Relaxed structures: Immm Ti3B4(001) on R-3m NaHF2(01-12)

5 cells of Ti3B4(001) on 3 of NaHF2(01-12), with [010] along [2-1-10]; the film is strained by +3.2% and −1.7% in the plane and −0.6% along its normal. The learned potential PET-MAD placed the film on the substrate, for up to three pairs of terminations. DFT then relaxed up to 6 Å on each side of the interface, with the rest of the substrate held and the rest of the film rigid, and the same atoms of each slab alone.

The interface (40 B, 42 F, 21 H, 21 Na and 30 Ti atoms), relaxed in r2SCAN+rVV10:
154
Lattice="3.3591 0 0 0 14.9027 0 0 0 44.8" pbc="T T F"
F 1.679 1.583 6.877
F 1.679 6.551 6.877
F 1.679 11.518 6.877
H 1.678 0.558 7.234
H 1.678 5.526 7.234
H 1.678 10.493 7.234
Na 3.358 2.957 7.315
Na 3.358 7.924 7.315
Na 3.358 12.892 7.315
F 1.679 4.415 7.649
F 1.679 9.383 7.649
F 1.679 14.351 7.649
F 3.358 2.78 9.56
F 3.358 7.748 9.56
F 3.358 12.715 9.56
H 3.358 1.742 10
Na 1.677 4.23 9.955
H 3.358 6.709 10
Na 1.677 9.197 9.955
H 3.358 11.677 10
Na 1.677 14.165 9.955
F 3.358 0.694 10.43
F 3.358 5.662 10.43
F 3.358 10.629 10.43
F 1.68 3.954 12.239
F 1.68 8.922 12.239
F 1.68 13.889 12.239
Na 0 0.425 12.682
H 1.68 2.909 12.682
Na 0 5.392 12.682
H 1.68 7.876 12.682
Na 0 10.36 12.682
H 1.68 12.844 12.682
F 1.68 1.863 13.126
F 1.68 6.83 13.126
F 1.68 11.798 13.126
F 0 0.122 14.917
F 0 5.09 14.917
F 0 10.058 14.917
Na 1.68 1.56 15.361
H 0 4.044 15.361
Na 1.68 6.528 15.361
H 0 9.012 15.361
Na 1.68 11.496 15.361
H 0 13.979 15.361
F 0 2.998 15.804
F 0 7.966 15.804
F 0 12.934 15.804
F 1.68 1.258 17.595
F 1.68 6.226 17.595
F 1.68 11.193 17.595
H 1.68 0.212 18.039
Na 0 2.696 18.039
H 1.68 5.18 18.039
Na 0 7.664 18.039
H 1.68 10.148 18.039
Na 0 12.631 18.039
F 1.68 4.134 18.482
F 1.68 9.102 18.482
F 1.68 14.069 18.482
F 0.007 12.327 20.311
F 0.006 2.533 20.362
F 0.007 7.386 20.463
Na 1.687 13.886 20.625
Na 1.687 3.991 20.75
H 0.007 1.463 20.773
Na 1.687 8.917 20.79
H 0.008 11.377 20.847
H 0.007 6.4 20.978
F 0.008 0.406 21.157
F 0.008 10.327 21.425
F 0.008 5.337 21.494
F 1.691 13.551 22.722
H 1.691 12.706 23.387
Na 0.011 14.824 23.424
Na 0.011 10.407 23.709
Na 0.011 5.091 23.785
F 1.691 1.211 24.005
H 1.691 2.301 23.985
F 1.691 3.496 24.04
H 1.691 7.798 24.035
F 1.69 8.939 24.02
F 1.69 6.653 24.105
F 1.69 11.795 24.123
Ti 1.69 0.511 26.284
Ti 1.69 3.47 26.296
Ti 1.69 6.455 26.317
Ti 1.69 9.377 26.315
Ti 1.69 12.385 26.254
B 0.011 1.982 26.947
B 0.011 4.957 26.938
B 0.011 10.887 26.925
B 0.011 13.896 26.923
B 0.011 7.922 26.973
B 0.011 0.483 27.843
B 0.011 12.395 27.823
B 0.011 3.466 27.856
B 0.011 6.435 27.87
B 0.011 9.415 27.867
Ti 1.69 1.967 28.724
Ti 1.69 4.948 28.736
Ti 1.69 7.927 28.744
Ti 1.69 10.913 28.718
Ti 1.69 13.889 28.716
B 0.011 0.478 29.618
B 0.011 3.46 29.626
B 0.011 6.436 29.634
B 0.011 9.421 29.63
B 0.011 12.398 29.61
B 0.011 1.966 30.548
B 0.011 10.912 30.546
B 0.011 13.889 30.536
B 0.011 4.946 30.555
B 0.011 7.929 30.556
Ti 1.69 0.477 31.229
Ti 1.69 3.458 31.229
Ti 1.69 6.438 31.229
Ti 1.69 9.419 31.229
Ti 1.69 12.399 31.229
Ti 0.01 1.967 33.024
Ti 0.01 4.947 33.024
Ti 0.01 7.928 33.024
Ti 0.01 10.909 33.024
Ti 0.01 13.889 33.024
B 1.688 0.477 33.71
B 1.688 3.457 33.71
B 1.688 6.438 33.71
B 1.688 9.418 33.71
B 1.688 12.399 33.71
B 1.689 1.968 34.627
B 1.689 4.948 34.627
B 1.689 7.929 34.627
B 1.689 10.909 34.627
B 1.689 13.89 34.627
Ti 0.009 0.477 35.525
Ti 0.009 3.458 35.525
Ti 0.009 6.439 35.525
Ti 0.009 9.419 35.525
Ti 0.009 12.4 35.525
B 1.689 1.969 36.389
B 1.689 4.949 36.389
B 1.689 7.93 36.389
B 1.689 10.911 36.389
B 1.689 13.891 36.389
B 1.687 0.478 37.318
B 1.687 3.459 37.318
B 1.687 6.439 37.318
B 1.687 9.42 37.318
B 1.687 12.4 37.318
Ti 0.009 1.968 37.954
Ti 0.009 4.949 37.954
Ti 0.009 7.929 37.954
Ti 0.009 10.91 37.954
Ti 0.009 13.89 37.954

The strained slab of Immm Ti3B4(001) alone (40 B and 30 Ti atoms), relaxed in r2SCAN+rVV10:
70
Lattice="3.3591 0 0 0 14.9027 0 0 0 25.6" pbc="T T F"
Ti 1.69 0.474 6.956
Ti 1.69 3.454 6.956
Ti 1.69 6.435 6.956
Ti 1.69 9.415 6.956
Ti 1.69 12.396 6.956
B 0.011 1.964 7.625
B 0.011 4.945 7.625
B 0.011 7.925 7.625
B 0.011 10.906 7.625
B 0.011 13.886 7.625
B 0.01 0.474 8.525
B 0.01 3.454 8.525
B 0.01 6.435 8.525
B 0.01 9.415 8.525
B 0.01 12.396 8.525
Ti 1.69 1.964 9.395
Ti 1.69 4.945 9.395
Ti 1.69 7.925 9.395
Ti 1.69 10.906 9.395
Ti 1.69 13.886 9.395
B 0.011 0.474 10.294
B 0.01 3.455 10.294
B 0.01 6.435 10.294
B 0.011 9.415 10.294
B 0.01 12.396 10.294
B 0.011 1.964 11.22
B 0.011 4.945 11.22
B 0.011 7.925 11.22
B 0.011 10.906 11.22
B 0.011 13.886 11.22
Ti 1.69 0.474 11.902
Ti 1.69 3.455 11.902
Ti 1.69 6.435 11.902
Ti 1.69 9.416 11.902
Ti 1.69 12.396 11.902
Ti 0.01 1.964 13.698
Ti 0.01 4.944 13.698
Ti 0.01 7.925 13.698
Ti 0.01 10.905 13.698
Ti 0.01 13.886 13.698
B 1.688 0.473 14.383
B 1.688 3.454 14.383
B 1.688 6.434 14.383
B 1.688 9.415 14.383
B 1.688 12.396 14.383
B 1.689 1.965 15.3
B 1.689 4.945 15.3
B 1.689 7.926 15.3
B 1.689 10.906 15.3
B 1.689 13.887 15.3
Ti 0.009 0.474 16.199
Ti 0.009 3.455 16.199
Ti 0.009 6.435 16.199
Ti 0.009 9.416 16.199
Ti 0.009 12.396 16.199
B 1.689 1.966 17.062
B 1.689 4.946 17.062
B 1.689 7.927 17.062
B 1.689 10.907 17.062
B 1.689 13.888 17.062
B 1.687 0.475 17.991
B 1.687 3.456 17.991
B 1.687 6.436 17.991
B 1.687 9.417 17.991
B 1.687 12.397 17.991
Ti 0.009 1.965 18.627
Ti 0.009 4.945 18.627
Ti 0.009 7.926 18.627
Ti 0.009 10.907 18.627
Ti 0.009 13.887 18.627
